Relaxed structures from a DFT study of F at the coincidence interface of Mo(001) with TiN(001)

They can include metastable forms and reference structures, such as a clean host or a free molecule. Learned potentials proposed many of the starting structures, and made any amorphous part.

A periodic cell (FMo73N36Ti36), relaxed in r2SCAN with the first 26 atoms held:
146
Lattice="6.3013 6.3013 0 -6.3013 6.3013 0 -0.3913 -0.3913 23.6406" pbc="T T T"
Ti 0.128 2.231 19.224
N -2.032 6.373 19.151
Ti 2.118 4.221 19.257
N -4.114 4.291 19.339
Ti 0.077 6.375 19.267
Ti -2.03 8.482 19.267
Ti 2.101 8.51 19.252
Ti 0.106 10.506 19.252
Ti -2.035 4.213 19.351
N 0.045 4.298 19.352
N 4.235 4.281 19.358
N 2.178 6.338 19.358
Ti -4.191 6.37 19.351
Ti 4.269 6.372 19.354
N 0.043 8.448 19.354
N -4.107 8.45 19.352
N 0.029 0.049 19.465
N -2.054 2.132 19.465
Mo -3.588 4.816 21.495
Mo -0.289 4.812 21.5
Mo 2.977 5.08 21.509
Mo -3.592 8.115 21.5
Mo -0.277 8.128 21.508
Mo -0.518 1.585 21.584
Mo 3.044 7.966 21.555
Mo -0.438 11.449 21.555
Mo 0.072 2.165 1
Mo -3.084 5.311 0.993
Mo 0.06 5.313 0.981
Mo 3.199 5.291 0.993
Mo 0.054 8.447 0.988
Mo -3.079 8.452 0.981
Mo 3.197 8.463 1.003
Mo 0.069 11.591 1.001
Mo -1.513 3.735 2.54
Mo 1.64 3.727 2.532
Mo -4.656 6.875 2.539
Mo -1.51 6.877 2.516
Mo 1.632 6.873 2.535
Mo -1.513 10.02 2.535
Mo 1.638 10.025 2.544
Mo 4.788 6.874 2.586
Mo 0.067 2.15 4.128
Mo 0.065 5.308 4.142
Mo -3.074 8.45 4.142
Mo 0.065 11.588 4.149
Mo -3.085 5.299 4.168
Mo 3.213 5.297 4.167
Mo 0.067 8.446 4.169
Mo 3.208 8.45 4.151
Mo -1.517 3.729 5.691
Mo 1.655 3.732 5.689
Mo -4.648 6.86 5.691
Mo -1.503 6.878 5.708
Mo 1.639 6.876 5.711
Mo 4.782 6.857 5.705
Mo -1.501 10.017 5.708
Mo 1.636 10.017 5.714
Mo 0.073 2.141 7.201
Mo 0.076 5.337 7.299
Mo 3.227 5.286 7.343
Mo -3.037 8.439 7.296
Mo 0.07 8.442 7.341
Mo 3.178 8.44 7.298
Mo 0.078 11.553 7.296
Mo -3.074 5.289 7.352
Mo -1.385 3.601 8.744
Mo 1.537 3.595 8.746
Mo -4.774 6.988 8.75
Mo 4.92 6.979 8.751
Mo -1.561 6.79 8.889
Mo 1.688 6.825 8.902
Mo -1.581 10.096 8.852
Mo 1.725 10.076 8.886
Mo 0.076 2.134 10.567
Mo 0.076 5.615 10.578
Mo 2.904 8.444 10.579
Mo -2.677 8.462 10.65
Mo 0.057 11.188 10.654
F -0.405 8.921 10.892
Mo -2.188 4.399 10.982
Mo 2.317 4.371 10.996
Mo -4.016 6.227 11.005
Mo 4.152 6.201 11.004
N 0.052 6.354 12.725
N 2.167 8.465 12.737
N -2.081 8.464 12.815
N 0.052 10.599 12.831
N 0.049 2.163 12.882
Ti 0.055 8.466 12.906
Ti 0.054 0.118 12.971
Ti -1.997 2.161 12.967
Ti 2.097 2.164 12.976
Ti -4.204 4.198 12.989
Ti 0.056 4.21 12.969
N -2.05 4.266 13.004
N 2.157 4.266 13.023
N -4.146 6.361 13.021
Ti -1.982 6.42 12.975
Ti 2.092 6.426 12.956
N 4.253 6.362 13.03
Ti -1.997 10.514 13.029
Ti -2.047 4.26 15.034
Ti -4.149 6.36 15.04
N -2.047 6.363 15.036
Ti 0.057 6.367 15.013
Ti -2.046 8.465 15.037
N 0.055 8.464 14.996
Ti 2.151 8.463 15.033
N 0.054 0.059 15.085
N -2.053 2.164 15.078
Ti 0.052 2.162 15.111
N 2.158 2.162 15.072
N -4.145 4.264 15.066
N 0.052 4.27 15.065
Ti 2.15 4.27 15.06
N 4.253 4.269 15.083
N 2.154 6.368 15.055
Ti 4.252 6.369 15.06
Ti 0.056 10.567 15.059
Ti 0.045 8.451 17.135
Ti 0.037 0.061 17.248
Ti -2.049 2.146 17.246
N 0.054 2.163 17.184
Ti -4.125 4.28 17.186
N -2.046 4.251 17.2
Ti 0.036 4.284 17.193
N 2.155 4.266 17.181
Ti 4.255 4.292 17.202
N -4.157 6.362 17.204
Ti -2.055 6.352 17.187
N 0.064 6.364 17.166
Ti 2.185 6.364 17.211
N 4.259 6.369 17.223
Ti -4.127 8.446 17.196
N -2.043 8.47 17.177
N 2.157 8.464 17.169
N 0.058 10.565 17.179
Mo -1.911 6.49 22.948
Mo 1.243 3.342 22.997
Mo -1.907 3.364 23.033
Mo -5.037 6.492 23.032
Mo 1.223 6.494 22.991
Mo -1.904 9.624 22.991
Mo 1.233 9.631 23.002
Mo 4.386 6.485 23.181

A slab (FMo74N36Ti36), relaxed in r2SCAN with the first 26 atoms held:
147
Lattice="6.3013 6.3013 0 -6.3013 6.3013 0 0 0 35.49" pbc="T T F"
Ti 0.128 2.231 12.841
N -2.032 6.373 12.768
Ti 2.118 4.221 12.874
Ti 0.077 6.375 12.884
Ti -2.03 8.482 12.884
Ti 2.101 8.51 12.869
Ti 0.106 10.506 12.869
Ti -2.035 4.213 12.968
N -4.114 4.291 12.956
N 0.045 4.298 12.969
N 4.235 4.281 12.975
N 2.178 6.338 12.975
Ti -4.191 6.37 12.968
Ti 4.269 6.372 12.971
N 0.043 8.448 12.971
N -4.107 8.45 12.969
N 0.029 0.049 13.082
N -2.054 2.132 13.082
Mo -3.588 4.816 15.112
Mo -0.289 4.812 15.117
Mo 2.977 5.08 15.126
Mo -3.592 8.115 15.117
Mo -0.277 8.128 15.126
Mo -0.518 1.585 15.201
Mo 3.044 7.966 15.172
Mo -0.438 11.449 15.172
F 0.051 0.067 4.51
Ti 0.049 0.06 6.322
N -2.044 4.259 6.502
N 2.159 4.264 6.517
N -4.14 6.362 6.537
N 0.056 6.362 6.5
N 4.252 6.362 6.549
N -2.044 8.463 6.506
N 2.16 8.46 6.525
N 0.051 2.164 6.562
N 0.053 10.562 6.554
Ti -2.04 2.158 6.684
Ti 2.153 2.156 6.674
Ti -4.148 4.267 6.677
Ti 0.054 4.269 6.679
Ti 4.259 4.266 6.678
Ti -2.034 6.362 6.657
Ti 2.147 6.361 6.685
Ti 0.054 8.454 6.677
N -2.052 6.361 8.645
N 0.055 0.06 8.669
Ti 0.061 2.126 8.713
N -2.045 2.162 8.686
N 2.158 2.158 8.671
N -4.142 4.263 8.676
Ti -2.041 4.263 8.669
N 0.054 4.252 8.673
Ti 2.146 4.258 8.691
N 4.257 4.26 8.676
Ti -4.182 6.361 8.671
Ti 0.063 6.363 8.676
N 2.165 6.363 8.679
Ti 4.286 6.362 8.694
Ti -2.041 8.462 8.676
N 0.055 8.473 8.668
Ti 2.146 8.464 8.702
Ti 0.061 10.598 8.698
Ti -2.046 2.143 10.818
N 0.057 2.157 10.809
N -2.043 4.248 10.832
Ti -4.119 4.286 10.78
Ti 0.036 4.281 10.783
N 2.156 4.258 10.808
Ti 4.255 4.295 10.8
Ti -2.053 6.348 10.798
N -4.158 6.362 10.829
N 0.064 6.363 10.814
Ti 2.19 6.358 10.805
Ti -4.125 8.441 10.772
Ti 0.045 8.449 10.771
N -2.042 8.472 10.811
N 2.159 8.464 10.813
N 0.058 10.568 10.813
Ti 0.037 0.061 10.879
N 4.267 6.367 10.853
Mo 1.24 3.345 16.615
Mo -1.915 6.49 16.563
Mo 1.222 6.497 16.614
Mo -1.908 9.627 16.61
Mo 1.231 9.636 16.625
Mo -1.911 3.365 16.652
Mo -5.041 6.495 16.652
Mo 4.381 6.486 16.806
Mo -3.484 4.923 18.234
Mo -0.341 4.929 18.229
Mo 2.798 4.904 18.233
Mo -3.478 8.066 18.232
Mo -0.346 8.059 18.227
Mo 2.792 8.077 18.247
Mo -0.33 11.199 18.25
Mo -0.328 1.777 18.258
Mo -1.915 3.349 19.804
Mo 1.236 3.341 19.793
Mo -5.059 6.49 19.801
Mo -1.916 6.492 19.769
Mo 1.227 6.488 19.797
Mo -1.919 9.634 19.788
Mo 1.234 9.641 19.806
Mo 4.386 6.49 19.854
Mo -0.341 1.765 21.393
Mo -3.491 4.915 21.382
Mo -0.342 4.917 21.38
Mo 2.807 4.913 21.384
Mo -3.491 8.065 21.384
Mo -0.346 8.064 21.375
Mo 2.809 8.066 21.384
Mo -0.341 11.214 21.39
Mo 1.232 3.341 22.943
Mo -5.07 6.487 22.945
Mo -1.917 6.489 22.95
Mo -1.92 3.338 22.96
Mo 1.233 6.492 22.977
Mo 4.382 6.489 22.975
Mo -1.918 9.64 22.954
Mo 1.232 9.637 22.979
Mo -0.364 1.764 24.528
Mo -3.49 4.898 24.527
Mo -0.348 4.931 24.527
Mo 2.807 4.927 24.525
Mo -3.471 8.062 24.528
Mo -0.335 8.063 24.51
Mo 2.796 8.064 24.511
Mo -0.346 11.198 24.527
Mo -1.941 3.329 26.143
Mo 1.232 3.348 26.065
Mo -5.07 6.476 26.065
Mo -1.9 6.497 26.139
Mo 4.359 6.498 26.144
Mo -1.897 9.628 26.137
Mo 1.23 6.506 26.176
Mo 1.232 9.621 26.177
Mo -0.475 8.063 27.526
Mo 2.923 8.064 27.524
Mo -0.254 1.765 27.648
Mo -0.277 4.823 27.593
Mo 2.735 4.81 27.595
Mo -3.562 5.007 27.594
Mo -3.58 8.062 27.648
Mo -0.276 11.31 27.595
Mo 1.228 3.354 28.992
Mo -5.069 6.473 28.989

A slab (FMo73N36Ti36), relaxed in r2SCAN with the first 26 atoms held:
146
Lattice="6.3013 6.3013 0 -6.3013 6.3013 0 0 0 35.49" pbc="T T F"
Ti 0.128 2.231 12.841
N -2.032 6.373 12.768
Ti 2.118 4.221 12.874
Ti 0.077 6.375 12.884
Ti -2.03 8.482 12.884
Ti 2.101 8.51 12.869
Ti 0.106 10.506 12.869
Ti -2.035 4.213 12.968
N -4.114 4.291 12.956
N 0.045 4.298 12.969
N 4.235 4.281 12.975
N 2.178 6.338 12.975
Ti -4.191 6.37 12.968
Ti 4.269 6.372 12.971
N 0.043 8.448 12.971
N -4.107 8.45 12.969
N 0.029 0.049 13.082
N -2.054 2.132 13.082
Mo -3.588 4.816 15.112
Mo -0.289 4.812 15.117
Mo 2.977 5.08 15.126
Mo -3.592 8.115 15.117
Mo -0.277 8.128 15.126
Mo -0.518 1.585 15.201
Mo 3.044 7.966 15.172
Mo -0.438 11.449 15.172
N 0.052 2.156 6.526
N -2.043 4.259 6.495
N 2.16 4.264 6.509
N -4.146 6.362 6.495
N 0.057 6.362 6.499
N 4.257 6.362 6.512
N -2.044 8.463 6.498
N 2.162 8.458 6.517
N 0.053 10.567 6.518
Ti 0.056 0.06 6.684
Ti -2.044 2.161 6.684
Ti 2.158 2.159 6.675
Ti -4.143 4.263 6.677
Ti 0.055 4.263 6.675
Ti 4.256 4.261 6.679
Ti -2.044 6.361 6.652
Ti 2.158 6.36 6.679
Ti 0.056 8.46 6.673
N -2.045 6.361 8.646
N 0.056 0.06 8.691
N -2.043 2.16 8.691
Ti 0.06 2.164 8.718
N 2.158 2.157 8.674
N -4.142 4.264 8.68
Ti -2.045 4.257 8.668
N 0.053 4.263 8.674
Ti 2.15 4.254 8.69
N 4.259 4.261 8.678
Ti -4.149 6.361 8.668
Ti 0.061 6.362 8.677
N 2.157 6.363 8.679
Ti 4.259 6.363 8.692
Ti -2.043 8.465 8.676
N 0.055 8.46 8.669
Ti 2.152 8.468 8.702
Ti 0.063 10.557 8.701
Ti 0.039 0.058 10.831
Ti -2.046 2.143 10.833
N 0.057 2.162 10.809
N -2.043 4.249 10.832
Ti -4.12 4.285 10.791
Ti 0.038 4.279 10.782
N 2.155 4.259 10.808
Ti 4.254 4.294 10.808
Ti -2.057 6.348 10.799
N -4.156 6.362 10.831
N 0.064 6.363 10.81
Ti 2.19 6.358 10.807
Ti -4.126 8.443 10.782
N -2.042 8.471 10.81
Ti 0.046 8.452 10.77
N 2.158 8.463 10.813
N 0.058 10.563 10.813
N 4.263 6.367 10.853
Mo 1.242 3.346 16.615
Mo -1.914 6.49 16.563
Mo 1.224 6.499 16.613
Mo -1.907 9.628 16.614
Mo 1.232 9.638 16.627
Mo -1.909 3.365 16.655
Mo -5.04 6.497 16.655
Mo 4.383 6.487 16.807
Mo -3.48 4.924 18.232
Mo -0.338 4.929 18.23
Mo 2.802 4.906 18.234
Mo -3.475 8.069 18.229
Mo -0.344 8.06 18.228
Mo 2.796 8.077 18.247
Mo -0.326 11.201 18.247
Mo -0.324 1.779 18.256
Mo 1.24 3.343 19.794
Mo -1.912 3.351 19.811
Mo -5.054 6.492 19.808
Mo -1.911 6.493 19.768
Mo 1.231 6.489 19.795
Mo -1.915 9.636 19.796
Mo 1.237 9.641 19.807
Mo 4.39 6.491 19.854
Mo -0.337 1.768 21.387
Mo -3.487 4.917 21.376
Mo -0.338 4.92 21.381
Mo 2.813 4.916 21.385
Mo -3.485 8.069 21.378
Mo -0.34 8.064 21.377
Mo 2.814 8.068 21.384
Mo -0.335 11.216 21.383
Mo 1.239 3.346 22.939
Mo -1.912 6.491 22.948
Mo -1.915 3.341 22.974
Mo -5.065 6.489 22.965
Mo 1.239 6.498 22.968
Mo 4.387 6.491 22.977
Mo -1.909 9.644 22.97
Mo 1.238 9.642 22.977
Mo -0.348 1.764 24.518
Mo -3.49 4.905 24.514
Mo -0.352 4.931 24.531
Mo 2.827 4.929 24.529
Mo -3.474 8.065 24.517
Mo -0.336 8.066 24.518
Mo 2.809 8.068 24.514
Mo -0.334 11.206 24.515
Mo 1.238 3.348 26.057
Mo -5.062 6.486 26.112
Mo -1.929 6.48 26.134
Mo 4.403 6.483 26.148
Mo 1.24 9.636 26.143
Mo -1.932 3.34 26.164
Mo 1.239 6.513 26.156
Mo -1.892 9.639 26.162
Mo -0.516 7.926 27.547
Mo 2.969 7.954 27.534
Mo -0.286 1.872 27.586
Mo -0.256 4.883 27.597
Mo 2.73 4.865 27.595
Mo -3.608 4.964 27.586
Mo -3.523 8.165 27.589
Mo -0.213 11.247 27.581
Mo 1.24 3.369 28.965
F 1.236 11.281 29.148

A slab (FMo73N36Ti36), relaxed in r2SCAN with the first 26 atoms held:
146
Lattice="6.3013 6.3013 0 -6.3013 6.3013 0 0 0 35.49" pbc="T T F"
Ti 0.128 2.231 12.841
N -2.032 6.373 12.768
Ti 2.118 4.221 12.874
Ti 0.077 6.375 12.884
Ti -2.03 8.482 12.884
Ti 2.101 8.51 12.869
Ti 0.106 10.506 12.869
Ti -2.035 4.213 12.968
N -4.114 4.291 12.956
N 0.045 4.298 12.969
N 4.235 4.281 12.975
N 2.178 6.338 12.975
Ti -4.191 6.37 12.968
Ti 4.269 6.372 12.971
N 0.043 8.448 12.971
N -4.107 8.45 12.969
N 0.029 0.049 13.082
N -2.054 2.132 13.082
Mo -3.588 4.816 15.112
Mo -0.289 4.812 15.117
Mo 2.977 5.08 15.126
Mo -3.592 8.115 15.117
Mo -0.277 8.128 15.126
Mo -0.518 1.585 15.201
Mo 3.044 7.966 15.172
Mo -0.438 11.449 15.172
F 0.077 8.482 4.518
Ti 0.056 8.461 6.332
N 0.053 2.157 6.535
N -2.042 4.26 6.502
N 2.162 4.266 6.518
N -4.145 6.364 6.502
N 0.058 6.356 6.535
N 4.259 6.363 6.518
N -2.05 8.464 6.535
N 2.172 8.459 6.558
N 0.054 10.578 6.558
Ti 0.058 0.066 6.689
Ti -2.038 2.163 6.689
Ti 2.154 2.159 6.681
Ti -4.145 4.261 6.678
Ti 0.055 4.259 6.681
Ti -2.04 6.365 6.653
Ti 2.157 6.366 6.678
Ti -2.039 10.562 6.678
N -2.045 6.36 8.645
N 0.057 8.462 8.643
N -2.05 2.162 8.689
Ti 0.064 2.169 8.722
N -4.141 4.265 8.678
Ti -2.041 4.256 8.669
N 0.054 4.272 8.674
Ti 2.148 4.252 8.689
N 4.258 4.263 8.676
N -6.244 6.356 8.689
Ti -4.15 6.365 8.669
Ti 0.059 6.394 8.678
N 2.159 6.362 8.676
Ti 4.264 6.368 8.692
N -4.134 8.459 8.674
Ti -2.011 8.465 8.677
Ti 2.119 8.467 8.704
Ti 0.062 10.525 8.704
Ti 0.04 0.058 10.828
Ti -2.046 2.144 10.829
N 0.056 2.161 10.813
N -2.044 4.25 10.832
Ti -4.122 4.284 10.782
Ti 0.038 4.28 10.779
N 2.156 4.259 10.809
Ti 4.255 4.294 10.801
N -4.155 6.362 10.832
Ti -2.055 6.35 10.796
N 0.065 6.367 10.811
Ti 2.189 6.359 10.799
Ti -4.126 8.444 10.778
N -2.039 8.471 10.811
Ti 0.047 8.452 10.811
N 2.158 8.464 10.812
N 0.058 10.562 10.812
N 4.263 6.367 10.853
Mo 1.243 3.348 16.613
Mo -1.911 6.492 16.562
Mo 1.225 6.5 16.61
Mo -1.905 9.629 16.606
Mo 1.233 9.637 16.619
Mo -1.909 3.367 16.651
Mo -5.038 6.496 16.651
Mo 4.384 6.488 16.804
Mo -3.479 4.928 18.24
Mo -0.336 4.93 18.228
Mo 2.803 4.907 18.239
Mo -3.474 8.069 18.23
Mo -0.342 8.061 18.234
Mo 2.798 8.079 18.246
Mo -0.325 11.203 18.248
Mo -0.324 1.779 18.257
Mo 1.241 3.344 19.792
Mo -1.91 3.352 19.802
Mo -5.054 6.494 19.8
Mo -1.91 6.497 19.765
Mo 1.234 6.491 19.793
Mo -1.913 9.637 19.784
Mo 1.24 9.646 19.8
Mo 4.391 6.494 19.853
Mo -0.337 1.771 21.387
Mo -3.485 4.92 21.397
Mo -0.336 4.922 21.375
Mo 2.813 4.916 21.399
Mo -3.484 8.069 21.38
Mo -0.337 8.069 21.394
Mo 2.815 8.07 21.378
Mo -0.336 11.218 21.384
Mo 1.24 3.347 22.946
Mo -5.063 6.492 22.947
Mo -1.906 6.499 22.933
Mo -1.907 9.64 22.939
Mo -1.917 3.345 22.955
Mo 1.236 6.501 22.964
Mo 4.385 6.491 22.971
Mo 1.235 9.639 22.965
Mo -0.362 1.77 24.515
Mo -3.486 4.906 24.547
Mo -0.344 4.944 24.517
Mo 2.813 4.932 24.545
Mo -3.451 8.069 24.523
Mo 2.797 8.071 24.496
Mo -0.344 11.196 24.517
Mo -0.323 8.068 24.585
Mo -1.934 3.334 26.14
Mo 1.225 3.345 26.064
Mo -5.077 6.492 26.064
Mo -1.904 6.49 26.092
Mo 1.257 6.488 26.134
Mo 4.367 6.506 26.142
Mo -1.903 9.649 26.092
Mo 1.257 9.651 26.133
Mo 2.857 8.072 27.493
Mo -0.251 1.773 27.626
Mo -0.326 4.824 27.57
Mo 2.767 4.795 27.596
Mo -3.528 5.037 27.599
Mo -3.582 8.068 27.643
Mo -0.321 11.323 27.569
Mo 1.245 3.356 28.973
Mo -5.049 6.486 28.97

A slab (FMo73N36Ti36), relaxed in r2SCAN with the first 26 atoms held:
146
Lattice="6.3013 6.3013 0 -6.3013 6.3013 0 0 0 35.49" pbc="T T F"
Ti 0.128 2.231 12.841
N -2.032 6.373 12.768
Ti 2.118 4.221 12.874
Ti 0.077 6.375 12.884
Ti -2.03 8.482 12.884
Ti 2.101 8.51 12.869
Ti 0.106 10.506 12.869
Ti -2.035 4.213 12.968
N -4.114 4.291 12.956
N 0.045 4.298 12.969
N 4.235 4.281 12.975
N 2.178 6.338 12.975
Ti -4.191 6.37 12.968
Ti 4.269 6.372 12.971
N 0.043 8.448 12.971
N -4.107 8.45 12.969
N 0.029 0.049 13.082
N -2.054 2.132 13.082
Mo -3.588 4.816 15.112
Mo -0.289 4.812 15.117
Mo 2.977 5.08 15.126
Mo -3.592 8.115 15.117
Mo -0.277 8.128 15.126
Mo -0.518 1.585 15.201
Mo 3.044 7.966 15.172
Mo -0.438 11.449 15.172
N 0.052 2.156 6.526
N -2.043 4.259 6.495
N 2.16 4.264 6.509
N -4.146 6.362 6.495
N 0.057 6.362 6.499
N 4.257 6.361 6.512
N -2.044 8.463 6.499
N 2.162 8.458 6.517
N 0.053 10.567 6.517
Ti 0.056 0.059 6.685
Ti -2.045 2.161 6.684
Ti 2.158 2.158 6.675
Ti -4.143 4.263 6.677
Ti 0.055 4.262 6.675
Ti 4.256 4.261 6.679
Ti -2.044 6.361 6.652
Ti 2.158 6.36 6.679
Ti 0.056 8.46 6.673
N -2.045 6.361 8.646
N 0.056 0.06 8.691
N -2.043 2.16 8.691
Ti 0.06 2.164 8.718
N 2.158 2.157 8.674
N -4.142 4.264 8.68
Ti -2.045 4.257 8.668
N 0.053 4.262 8.674
Ti 2.15 4.254 8.69
N 4.259 4.261 8.678
Ti -4.149 6.361 8.669
Ti 0.061 6.362 8.677
N 2.157 6.363 8.679
Ti 4.259 6.363 8.692
Ti -2.043 8.465 8.676
N 0.055 8.46 8.669
Ti 2.152 8.468 8.702
Ti 0.062 10.557 8.701
Ti 0.039 0.058 10.83
Ti -2.046 2.143 10.833
N 0.057 2.162 10.809
N -2.043 4.249 10.832
Ti -4.12 4.285 10.79
Ti 0.038 4.279 10.782
N 2.155 4.259 10.808
Ti 4.254 4.294 10.808
Ti -2.057 6.348 10.798
N -4.156 6.362 10.831
N 0.064 6.363 10.81
Ti 2.19 6.358 10.807
Ti -4.126 8.443 10.782
N -2.042 8.471 10.811
Ti 0.046 8.452 10.77
N 2.158 8.463 10.813
N 0.058 10.563 10.813
N 4.263 6.367 10.853
Mo 1.242 3.346 16.614
Mo -1.914 6.49 16.562
Mo 1.224 6.499 16.613
Mo -1.906 9.629 16.614
Mo 1.232 9.638 16.624
Mo -1.909 3.365 16.654
Mo -5.04 6.496 16.655
Mo 4.384 6.487 16.807
Mo -3.48 4.924 18.234
Mo -0.337 4.929 18.229
Mo 2.802 4.905 18.233
Mo -3.475 8.068 18.228
Mo -0.344 8.061 18.229
Mo 2.796 8.078 18.245
Mo -0.326 11.201 18.247
Mo -0.325 1.778 18.256
Mo 1.239 3.344 19.792
Mo -1.912 3.352 19.809
Mo -5.053 6.493 19.81
Mo -1.91 6.495 19.763
Mo 1.23 6.49 19.794
Mo -1.915 9.635 19.797
Mo 1.237 9.643 19.806
Mo 4.39 6.492 19.855
Mo -0.336 1.767 21.389
Mo -3.486 4.918 21.38
Mo -0.337 4.918 21.379
Mo 2.814 4.916 21.384
Mo -3.486 8.068 21.377
Mo -0.337 8.066 21.377
Mo 2.813 8.069 21.38
Mo -0.335 11.216 21.386
Mo 1.24 3.341 22.938
Mo -1.915 6.494 22.931
Mo -1.918 3.338 22.968
Mo -5.068 6.488 22.975
Mo 1.242 6.498 22.964
Mo 4.389 6.492 22.981
Mo -1.909 9.647 22.971
Mo 1.237 9.645 22.98
Mo -0.353 1.747 24.528
Mo -3.504 4.905 24.523
Mo -0.337 4.918 24.52
Mo 2.833 4.933 24.528
Mo -3.487 8.069 24.505
Mo -0.325 8.083 24.521
Mo 2.809 8.071 24.495
Mo -0.334 11.213 24.517
Mo -1.94 3.339 26.148
Mo 1.242 3.339 26.061
Mo -1.913 6.491 26.073
Mo 1.241 6.519 26.147
Mo -5.06 6.47 26.163
Mo 4.385 6.495 26.157
Mo -1.89 9.639 26.163
Mo 1.229 9.652 26.173
Mo 2.807 8.071 27.499
Mo -0.259 1.861 27.584
Mo 2.719 4.839 27.584
Mo -0.291 4.871 27.6
Mo -3.24 5.071 27.582
Mo -0.491 7.816 27.581
Mo -3.547 8.129 27.598
Mo -0.338 11.218 27.619
Mo 1.239 3.341 28.977
F -0.229 11.105 29.515

A slab (FMo74N36Ti36), relaxed in r2SCAN with the first 26 atoms held:
147
Lattice="6.3013 6.3013 0 -6.3013 6.3013 0 0 0 35.49" pbc="T T F"
Ti 0.128 2.231 12.841
N -2.032 6.373 12.768
Ti 2.118 4.221 12.874
Ti 0.077 6.375 12.884
Ti -2.03 8.482 12.884
Ti 2.101 8.51 12.869
Ti 0.106 10.506 12.869
Ti -2.035 4.213 12.968
N -4.114 4.291 12.956
N 0.045 4.298 12.969
N 4.235 4.281 12.975
N 2.178 6.338 12.975
Ti -4.191 6.37 12.968
Ti 4.269 6.372 12.971
N 0.043 8.448 12.971
N -4.107 8.45 12.969
N 0.029 0.049 13.082
N -2.054 2.132 13.082
Mo -3.588 4.816 15.112
Mo -0.289 4.812 15.117
Mo 2.977 5.08 15.126
Mo -3.592 8.115 15.117
Mo -0.277 8.128 15.126
Mo -0.518 1.585 15.201
Mo 3.044 7.966 15.172
Mo -0.438 11.449 15.172
N 0.052 2.156 6.526
N -2.043 4.259 6.495
N 2.16 4.264 6.509
N -4.146 6.362 6.495
N 0.057 6.362 6.499
N 4.257 6.361 6.512
N -2.044 8.463 6.499
N 2.162 8.458 6.517
N 0.053 10.567 6.518
Ti 0.056 0.059 6.684
Ti -2.044 2.161 6.684
Ti 2.158 2.158 6.675
Ti -4.143 4.262 6.677
Ti 0.055 4.262 6.675
Ti 4.256 4.261 6.679
Ti -2.044 6.361 6.652
Ti 2.158 6.36 6.679
Ti 0.056 8.46 6.673
N -2.045 6.361 8.646
N 0.056 0.06 8.691
N -2.043 2.16 8.691
Ti 0.06 2.164 8.717
N 2.158 2.157 8.674
N -4.142 4.264 8.68
Ti -2.045 4.257 8.668
N 0.053 4.262 8.674
Ti 2.15 4.254 8.69
N 4.259 4.261 8.679
Ti -4.149 6.361 8.668
Ti 0.061 6.362 8.677
N 2.157 6.363 8.679
Ti 4.259 6.363 8.692
Ti -2.043 8.465 8.676
N 0.055 8.46 8.669
Ti 2.152 8.468 8.702
Ti 0.062 10.557 8.701
Ti 0.039 0.058 10.831
Ti -2.046 2.143 10.833
N 0.057 2.161 10.809
N -2.043 4.249 10.832
Ti -4.121 4.285 10.791
Ti 0.038 4.279 10.782
N 2.155 4.259 10.808
Ti 4.254 4.294 10.808
Ti -2.057 6.348 10.799
N -4.156 6.362 10.831
N 0.064 6.363 10.81
Ti 2.19 6.358 10.807
Ti -4.126 8.443 10.782
N -2.042 8.47 10.81
Ti 0.046 8.452 10.77
N 2.159 8.463 10.813
N 0.058 10.563 10.813
N 4.263 6.367 10.853
Mo 1.241 3.348 16.614
Mo -1.914 6.492 16.565
Mo 1.223 6.499 16.614
Mo -1.907 9.629 16.611
Mo 1.231 9.638 16.625
Mo -1.91 3.367 16.652
Mo -5.04 6.497 16.652
Mo 4.383 6.488 16.807
Mo -3.482 4.926 18.234
Mo -0.339 4.932 18.229
Mo 2.8 4.908 18.233
Mo -3.476 8.07 18.231
Mo -0.345 8.063 18.228
Mo 2.794 8.08 18.247
Mo -0.327 1.78 18.258
Mo -0.328 11.203 18.25
Mo 1.238 3.346 19.793
Mo -1.913 3.355 19.804
Mo -5.056 6.495 19.8
Mo -1.914 6.497 19.77
Mo 1.229 6.494 19.797
Mo -1.917 9.639 19.789
Mo 1.236 9.646 19.805
Mo 4.388 6.495 19.855
Mo -0.338 1.772 21.392
Mo -3.488 4.921 21.382
Mo -0.339 4.923 21.379
Mo 2.809 4.919 21.383
Mo -3.489 8.071 21.383
Mo -0.343 8.07 21.375
Mo 2.811 8.072 21.383
Mo -0.339 11.22 21.39
Mo 1.236 3.349 22.944
Mo -5.067 6.495 22.944
Mo -1.916 3.345 22.962
Mo -1.914 6.496 22.952
Mo 1.237 6.5 22.977
Mo 4.386 6.496 22.977
Mo -1.915 9.648 22.956
Mo 1.235 9.644 22.978
Mo -0.359 1.773 24.529
Mo -3.484 4.908 24.53
Mo -0.344 4.939 24.528
Mo 2.81 4.935 24.526
Mo -3.469 8.071 24.529
Mo -0.332 8.068 24.509
Mo 2.8 8.07 24.51
Mo -0.345 11.207 24.529
Mo -1.934 3.339 26.143
Mo 1.236 3.357 26.076
Mo -5.066 6.488 26.065
Mo -1.895 6.508 26.134
Mo 4.363 6.508 26.138
Mo -1.896 9.639 26.139
Mo 1.234 6.507 26.177
Mo 1.235 9.626 26.172
Mo -0.457 8.084 27.522
Mo 2.917 8.086 27.521
Mo -0.261 1.763 27.648
Mo -0.29 4.823 27.593
Mo 2.754 4.814 27.593
Mo -3.562 5.013 27.593
Mo -3.569 8.061 27.647
Mo -0.268 11.315 27.594
Mo -5.066 6.49 28.988
Mo 1.231 3.35 29.076
F 1.228 3.52 30.959
